Relaxed surfaces of Y2IrScW2O12 (P21)

Miller indices refer to the conventional cell with roughly a = 5.2 Å, b = 7.4 Å, c = 11.2 Å, beta = 90.6°. A slab's termination, or an adsorbate's site, needn't be the most stable one. Unless it was free, the lattice is the bulk crystal's, which may come from another functional.

A (103) slab (6 Ir, 72 O, 6 Sc, 12 W and 12 Y atoms), relaxed in r2SCAN with the first 34 atoms held:
108
Lattice="7.4316 0 0 0 19.2584 0 0 0 24.3485" pbc="T T F"
O 0.92 2.575 6.452
O 6.723 10.812 6.57
O 7.104 5.511 6.942
O 3.832 5.463 7.015
O 4.137 18.887 6.982
O 5.233 7.762 7.072
O 1.89 17.435 7.15
Y 1.641 4.571 7.26
O 1.847 6.984 7.296
O 7.198 19.231 7.333
O 3.516 15.362 7.442
Sc 7.243 7.368 7.529
O 5.755 2.32 7.568
O 0.183 15.234 7.589
Ir 7.425 17.223 7.643
W 3.593 17.3 7.692
W 0.147 1.635 7.813
W 3.665 7.218 7.808
O 1.71 11.477 7.869
Y 1.821 13.814 7.908
O 5.486 16.822 7.933
Sc 3.934 1.408 8.014
Y 5.577 4.48 8.205
W 7.23 10.854 8.21
O 1.941 1.101 8.343
Y 5.584 14.636 8.384
O 3.24 8.925 8.468
Ir 3.576 10.922 8.495
O 7.034 12.816 8.525
O 0.435 9.15 8.587
O 3.939 12.928 8.635
O 0.376 3.608 8.746
O 3.442 3.423 8.784
O 5.521 10.519 9.004
O 4.079 6.437 9.383
O 6.867 6.56 9.409
O 3.276 17.73 9.415
O 0.553 17.599 9.509
O 7.192 1.24 9.784
O 4.142 1.192 9.969
O 1.861 13.547 10.095
O 5.519 3.642 10.346
O 4.225 14.916 10.265
Y 1.913 0.198 10.387
O 0.262 11.113 10.415
O 3.4 11.238 10.426
Y 1.859 9.457 10.532
Ir 7.376 13.113 10.522
O 6.944 15.106 10.476
Sc 0.083 3.095 10.636
W 3.709 3.129 10.701
W 3.652 13.233 10.697
O 1.733 7.153 10.82
O 1.991 2.403 10.946
O 5.707 17.449 10.902
O 5.449 12.699 11.027
W 7.425 16.723 11.147
W 7.367 6.62 11.151
Sc 3.798 16.758 11.211
Ir 3.66 6.739 11.326
Y 5.574 10.396 11.316
O 3.228 4.746 11.372
O 7.115 8.614 11.421
O 3.977 8.74 11.433
Y 5.629 0.397 11.46
O 1.803 16.21 11.502
O 0.508 4.937 11.582
O 5.577 6.306 11.753
O 0.426 18.66 11.879
O 3.476 18.612 12.063
O 4.269 2.253 12.339
O 6.993 2.122 12.433
O 3.152 13.291 12.438
O 0.364 13.416 12.465
O 1.804 9.333 12.843
O 4.092 16.244 13.101
O 7.157 16.429 13.064
O 0.223 6.924 13.213
O 3.319 7.036 13.322
O 4.15 10.703 13.261
Ir 7.292 8.93 13.352
O 6.955 10.928 13.377
Y 1.869 5.216 13.464
O 5.657 18.752 13.504
W 3.513 8.998 13.637
Y 1.862 15.372 13.641
Sc 0.219 18.443 13.833
O 1.77 3.031 13.915
Y 5.537 6.04 13.94
O 5.425 8.376 13.978
W 7.382 12.634 14.039
W 3.864 18.218 14.035
Ir 3.71 2.629 14.205
W 7.309 2.553 14.155
O 3.899 4.618 14.259
Sc 3.529 12.485 14.318
O 2.04 17.532 14.28
O 7.233 4.491 14.405
O 3.482 0.622 14.515
O 5.564 12.869 14.55
Y 5.358 15.282 14.586
O 5.606 2.419 14.697
O 1.517 12.087 14.776
O 0.118 14.388 14.832
O 0.421 0.966 14.866
O 3.389 14.342 14.905
O 3.004 9.038 15.276
O 4.636 17.277 15.395
